Relaxed structures from a DFT study of Cl substituting for Al at the Σ3 (112)[1-10] symmetric tilt grain boundary in CsCl-type RuAl

They can include metastable forms and reference structures, such as a clean host or a free molecule. Learned potentials proposed many of the starting structures, and made any amorphous part.

A slab (87 Al, 1 Cl and 88 Ru atoms, net moment 9.2 μB), relaxed in r2SCAN with the first 24 atoms held:
176
Lattice="8.4373 5.1668 0 -8.4373 5.1668 0 0 0 38.54" pbc="T T F"
Al -1.054 2.571 17.3
Al 3.165 2.571 17.3
Al -1.054 7.738 17.3
Al 3.165 7.738 17.3
Ru -5.272 5.135 17.399
Ru -1.054 5.135 17.399
Ru 3.165 5.136 17.399
Ru 7.383 5.135 17.399
Al 1.055 0.956 18.665
Ru -3.163 3.521 18.657
Ru 1.055 3.522 18.657
Ru 5.274 3.521 18.657
Al -3.163 6.123 18.665
Al 1.055 6.123 18.665
Al 5.274 6.123 18.665
Ru 1.055 8.688 18.657
Ru -5.272 5.139 19.915
Ru -1.054 5.139 19.915
Ru 3.165 5.139 19.915
Ru 7.383 5.139 19.915
Al -1.054 2.576 20.02
Al 3.165 2.576 20.02
Al -1.054 7.743 20.02
Al 3.165 7.743 20.02
Al 1.094 2.512 6.51
Ru -7.338 5.096 6.534
Ru 1.018 5.098 6.532
Al -3.163 7.511 6.485
Al 1.014 7.677 6.509
Ru -3.164 4.922 6.639
Ru 5.274 5.018 6.645
Ru -5.255 3.599 7.542
Ru -1.075 3.595 7.543
Ru 3.223 3.565 7.515
Ru -1.113 8.732 7.515
Al -0.966 0.982 7.633
Al 3.079 6.151 7.634
Al -5.266 6.14 7.664
Al -1.057 6.136 7.662
Ru 5.276 6.874 8.644
Ru 1.078 1.746 8.878
Al 1.068 4.308 8.896
Ru -3.162 6.862 8.873
Ru 1.034 6.913 8.879
Al 1.044 9.475 8.898
Al -3.162 4.282 8.982
Al 5.275 4.26 8.99
Al -1.063 2.606 10.021
Al 3.178 2.622 10.037
Ru 3.166 5.197 10.05
Al -1.065 7.789 10.037
Al 3.177 7.772 10.021
Ru -5.284 5.183 10.064
Ru -1.041 5.184 10.065
Ru 7.383 5.198 10.051
Al 5.275 6.033 11.237
Al 1.05 0.855 11.303
Ru -3.163 3.417 11.297
Ru 1.056 3.437 11.282
Ru 5.274 3.43 11.317
Al -3.162 6.009 11.305
Al 1.064 6.022 11.302
Ru 1.055 8.604 11.283
Ru -1.061 1.729 12.474
Al -5.277 4.314 12.492
Al -1.05 4.314 12.492
Al 3.157 4.32 12.487
Ru -5.272 6.894 12.48
Ru -1.053 6.894 12.479
Ru 3.174 6.896 12.474
Al -1.048 9.486 12.487
Al -3.162 2.562 13.743
Al 1.054 2.566 13.731
Ru -7.384 5.157 13.732
Ru -3.164 5.15 13.727
Ru 1.056 5.157 13.732
Ru 5.273 5.158 13.714
Al -3.162 7.725 13.747
Al 1.059 7.732 13.731
Al -1.059 0.874 14.907
Ru -5.274 3.449 14.922
Ru -1.052 3.449 14.923
Ru 3.164 3.451 14.92
Al -5.273 6.041 14.909
Al -1.058 6.041 14.909
Al 3.165 6.041 14.907
Ru -1.052 8.618 14.92
Al -3.164 4.266 16.141
Al 1.055 4.266 16.142
Al 5.273 4.269 16.134
Al 1.055 9.433 16.143
Ru 1.054 1.68 16.204
Ru -3.165 6.846 16.206
Ru 1.053 6.847 16.204
Ru 5.272 6.846 16.206
Ru 1.054 1.69 21.119
Ru -3.164 6.856 21.119
Ru 1.054 6.856 21.119
Ru 5.272 6.856 21.118
Al -3.164 4.276 21.175
Al 1.055 4.277 21.178
Al 5.273 4.276 21.177
Al 1.054 9.444 21.177
Al -1.057 0.877 22.4
Ru -5.273 3.457 22.393
Ru -1.054 3.457 22.393
Ru 3.164 3.458 22.398
Al -5.276 6.044 22.4
Al -1.054 6.044 22.4
Al 3.163 6.044 22.4
Ru -1.054 8.625 22.398
Al -3.163 2.582 23.588
Al 1.053 2.584 23.592
Ru -7.386 5.173 23.596
Ru -3.164 5.172 23.589
Ru 1.057 5.173 23.597
Ru 5.273 5.171 23.596
Al -3.164 7.75 23.593
Al 1.057 7.751 23.592
Ru -1.055 1.734 24.825
Al -5.273 4.318 24.817
Al -1.054 4.318 24.817
Al 3.164 4.321 24.834
Ru -5.276 6.904 24.823
Ru -1.051 6.904 24.823
Ru 3.167 6.901 24.825
Al -1.054 9.488 24.834
Al 1.05 0.864 26.037
Ru -3.163 3.441 26.041
Ru 1.052 3.446 26.05
Al -3.162 6.026 26.018
Al 1.062 6.031 26.038
Al 5.275 6.023 26.032
Ru 1.06 8.613 26.048
Ru 5.275 3.444 26.051
Al -1.059 2.589 27.25
Al 3.157 2.593 27.248
Ru -5.271 5.17 27.241
Ru -1.053 5.17 27.241
Al -1.044 7.759 27.247
Al 3.172 7.756 27.25
Ru 3.165 5.169 27.276
Ru 7.385 5.169 27.276
Ru -3.162 6.91 28.445
Ru 1.044 1.753 28.473
Al -3.162 4.334 28.487
Al 1.046 4.348 28.515
Al 5.275 4.321 28.516
Ru 1.068 6.92 28.473
Ru 5.275 6.888 28.466
Al 1.069 9.515 28.514
Al -5.276 6.022 29.608
Al -1.048 6.023 29.608
Al -1.042 0.866 29.696
Ru 3.131 3.434 29.684
Ru -5.263 3.46 29.667
Ru -1.062 3.461 29.667
Al 3.154 6.032 29.695
Ru -1.019 8.602 29.681
Al -3.162 2.688 30.83
Al 0.969 2.658 30.945
Ru 5.273 5.227 30.946
Al 1.142 7.825 30.945
Al -3.161 7.862 30.85
Ru -7.343 5.28 31.01
Ru -3.163 5.313 30.985
Ru 1.016 5.28 31.012
Al -5.229 4.24 32.023
Al -1.099 4.24 32.025
Al 3.109 4.261 32.006
Ru -5.263 6.839 31.977
Ru -1.063 6.837 31.977
Al -0.999 9.427 32.004
Ru -1.195 1.674 32.118
Ru 3.309 6.84 32.118
Cl 5.275 7.002 33.61

A slab (88 Al and 88 Ru atoms, net moment 9.4 μB), relaxed in r2SCAN with the first 24 atoms held:
176
Lattice="8.4373 5.1668 0 -8.4373 5.1668 0 0 0 38.54" pbc="T T F"
Al -1.054 2.571 17.3
Al 3.165 2.571 17.3
Al -1.054 7.738 17.3
Al 3.165 7.738 17.3
Ru -5.272 5.135 17.399
Ru -1.054 5.135 17.399
Ru 3.165 5.136 17.399
Ru 7.383 5.135 17.399
Al 1.055 0.956 18.665
Ru -3.163 3.521 18.657
Ru 1.055 3.522 18.657
Ru 5.274 3.521 18.657
Al -3.163 6.123 18.665
Al 1.055 6.123 18.665
Al 5.274 6.123 18.665
Ru 1.055 8.688 18.657
Ru -5.272 5.139 19.915
Ru -1.054 5.139 19.915
Ru 3.165 5.139 19.915
Ru 7.383 5.139 19.915
Al -1.054 2.576 20.02
Al 3.165 2.576 20.02
Al -1.054 7.743 20.02
Al 3.165 7.743 20.02
Al -1.03 4.83 5.397
Al -3.097 7.45 6.435
Al 0.942 7.648 6.446
Al 1.068 2.58 6.515
Ru 1.11 5.143 6.461
Ru -3.207 4.929 6.591
Ru 5.268 4.976 6.635
Ru -7.358 5.084 6.553
Ru -5.318 3.631 7.515
Ru 3.273 3.572 7.502
Ru -1.115 8.752 7.531
Ru -1.093 3.518 7.594
Al 3.107 6.191 7.631
Al -0.984 0.97 7.662
Al -1.024 6.106 7.717
Al -5.265 6.178 7.655
Ru 5.274 6.868 8.667
Al 1.051 4.316 8.848
Ru 1.08 1.75 8.866
Ru -3.148 6.87 8.86
Ru 1.042 6.934 8.863
Al 1.035 9.483 8.925
Al -3.163 4.277 8.96
Al 5.284 4.27 9.011
Al -1.06 2.601 10.04
Al 3.185 2.622 10.031
Ru 3.156 5.193 10.037
Al -1.059 7.785 10.045
Al 3.178 7.777 10.019
Ru -5.276 5.185 10.053
Ru -1.035 5.18 10.078
Ru 7.383 5.2 10.076
Al 5.263 6.033 11.241
Al 1.061 0.862 11.299
Ru -3.162 3.419 11.293
Ru 1.063 3.443 11.268
Ru 5.279 3.429 11.323
Al -3.161 6.012 11.295
Al 1.067 6.028 11.291
Ru 1.055 8.608 11.295
Ru -1.06 1.728 12.479
Al -5.273 4.32 12.487
Al -1.046 4.31 12.496
Al 3.158 4.325 12.48
Ru -5.268 6.898 12.479
Ru -1.05 6.894 12.482
Ru 3.172 6.9 12.474
Al -1.048 9.485 12.501
Al -3.162 2.564 13.742
Al 1.056 2.57 13.725
Ru -7.38 5.16 13.731
Ru -3.162 5.152 13.725
Ru 1.057 5.159 13.728
Ru 5.272 5.16 13.716
Al -3.161 7.726 13.75
Al 1.06 7.734 13.737
Al -1.057 0.874 14.909
Ru -1.051 3.449 14.923
Ru -5.272 3.451 14.921
Ru 3.164 3.453 14.918
Al -5.271 6.042 14.908
Al -1.056 6.04 14.91
Al 3.165 6.043 14.908
Ru -1.053 8.617 14.924
Al -3.163 4.267 16.14
Al 1.056 4.268 16.141
Al 5.272 4.27 16.135
Al 1.056 9.434 16.141
Ru 1.056 1.681 16.203
Ru -3.164 6.847 16.207
Ru 1.053 6.848 16.205
Ru 5.273 6.847 16.206
Ru 1.054 1.69 21.119
Ru -3.165 6.856 21.119
Ru 1.054 6.856 21.119
Ru 5.272 6.857 21.119
Al -3.164 4.277 21.177
Al 1.055 4.277 21.177
Al 5.273 4.277 21.177
Al 1.054 9.444 21.177
Al -1.056 0.877 22.4
Ru -5.273 3.458 22.395
Ru -1.055 3.458 22.395
Ru 3.164 3.458 22.395
Al -5.275 6.044 22.4
Al -1.056 6.044 22.4
Al 3.163 6.044 22.4
Ru -1.055 8.624 22.395
Al -3.164 2.584 23.592
Al 1.055 2.584 23.592
Ru -7.383 5.172 23.595
Ru -3.164 5.172 23.595
Ru 1.054 5.173 23.595
Ru 5.273 5.172 23.595
Al -3.164 7.751 23.592
Al 1.055 7.751 23.592
Ru -1.054 1.735 24.823
Al -5.273 4.319 24.824
Al -1.054 4.319 24.824
Al 3.164 4.319 24.824
Ru -5.272 6.902 24.824
Ru -1.054 6.902 24.824
Ru 3.165 6.902 24.823
Al -1.054 9.485 24.824
Al 1.056 0.861 26.032
Ru -3.163 3.444 26.049
Ru 1.056 3.444 26.049
Ru 5.274 3.444 26.049
Al -3.163 6.028 26.032
Al 1.056 6.028 26.032
Al 5.275 6.028 26.032
Ru 1.056 8.611 26.049
Al -1.053 2.589 27.25
Al 3.165 2.59 27.25
Ru -5.272 5.167 27.255
Ru -1.053 5.167 27.255
Ru 3.165 5.167 27.255
Ru 7.384 5.167 27.255
Al -1.053 7.756 27.25
Al 3.165 7.756 27.25
Ru 1.056 1.743 28.466
Al -3.162 4.339 28.51
Al 1.057 4.339 28.51
Al 5.275 4.339 28.51
Ru -3.163 6.91 28.466
Ru 1.056 6.91 28.466
Ru 5.274 6.91 28.466
Al 1.057 9.506 28.51
Al -1.054 0.86 29.638
Al -5.272 6.027 29.638
Al -1.054 6.027 29.638
Al 3.165 6.027 29.638
Ru -5.272 3.454 29.677
Ru -1.053 3.454 29.677
Ru 3.165 3.454 29.677
Ru -1.053 8.621 29.677
Al -3.162 2.676 30.885
Al 1.056 2.676 30.885
Al -3.162 7.843 30.885
Al 1.057 7.843 30.885
Ru -7.383 5.277 31.016
Ru -3.165 5.277 31.016
Ru 1.054 5.277 31.016
Ru 5.273 5.277 31.016
Ru -1.053 1.644 32.009
Al -5.274 4.206 32.041
Al -1.056 4.206 32.041
Al 3.163 4.206 32.041
Ru -5.272 6.811 32.009
Ru -1.053 6.811 32.009
Ru 3.166 6.811 32.009
Al -1.056 9.373 32.041
